Relaxed surfaces of MoN3Na3 (C2/m)

Miller indices refer to the conventional cell with roughly a = 6.9 Å, b = 10.4 Å, c = 6.0 Å, beta = 100.0°. A slab's termination, or an adsorbate's site, needn't be the most stable one. Unless it was free, the lattice is the bulk crystal's, which may come from another functional.

A (11-1) slab (6 Mo, 18 N and 18 Na atoms), relaxed in r2SCAN:
42
Lattice="6.2619 0 0 3.1037 7.8436 0 0 0 26.145" pbc="T T F"
Na 5.178 7.428 7.382
N 4.021 3.161 7.527
Na 5.544 0.729 7.735
Na 7.329 4.277 7.656
N 3.067 6.219 7.824
N 1.325 1.755 8.393
Mo 4.046 4.852 8.477
Mo 3.004 2.274 8.867
N 5.693 5.431 8.971
N 3.914 0.884 9.576
N 3.085 3.941 9.901
Na 7.77 6.397 9.917
Na 5.89 2.543 9.959
Na 4.847 7.57 9.974
Na 5.109 4.949 11.75
Na 2.071 3.758 11.932
N 3.594 7.53 11.873
Na 3.922 0.942 11.992
N 5.997 2.746 12.355
N 7.138 6.131 12.562
Mo 0.577 1.282 12.995
Mo 8.788 6.561 13.15
N 2.227 1.712 13.583
N 3.368 5.098 13.79
Na 7.295 4.086 14.213
Na 5.443 6.902 14.153
N 5.772 0.313 14.272
Na 4.256 2.895 14.395
Na 4.519 0.273 16.171
Na 1.595 1.446 16.228
N 6.281 3.903 16.244
Na 3.476 5.3 16.186
N 5.452 6.959 16.569
N 3.673 2.413 17.174
Mo 6.362 5.569 17.278
Mo 5.319 2.992 17.668
N 8.04 6.088 17.752
N 6.298 1.625 18.321
Na 3.822 7.115 18.41
Na 2.036 3.567 18.489
N 5.344 4.682 18.618
Na 4.188 0.416 18.763

A (110) slab (4 Mo, 12 N and 12 Na atoms), relaxed in r2SCAN with the first 12 atoms held:
28
Lattice="6.131 0 0 0.4326 6.247 0 0 0 25.4007" pbc="T T F"
N 1.804 3.929 10.833
Mo 1.202 5.626 10.902
Na 3.065 1.83 11.037
Na 6.131 2.371 11.373
Na 4.017 4.938 12.01
N 1.371 0.193 12.392
N 4.327 2.578 13.009
Na 2.114 4.08 13.391
Na 5.698 0.4 14.028
Na 2.633 0.941 14.363
Mo 4.929 3.393 14.499
N 4.327 5.089 14.568
Na 2.7 1.072 7.663
N 4.954 5.794 7.672
Na 6.209 3.832 8.543
Mo 5.267 0.551 8.921
N 4.546 2.223 8.988
Na 3.483 4.402 9.032
N 1.085 0.329 9.234
N 5.442 5.846 10.592
N 0.689 3.172 14.808
N 4.613 2.442 16.167
N 1.153 0.549 16.413
Na 2.648 4.617 16.369
Mo 0.431 2.22 16.48
Na 6.053 5.186 16.858
Na 2.998 1.699 17.737
N 1.177 3.224 17.728
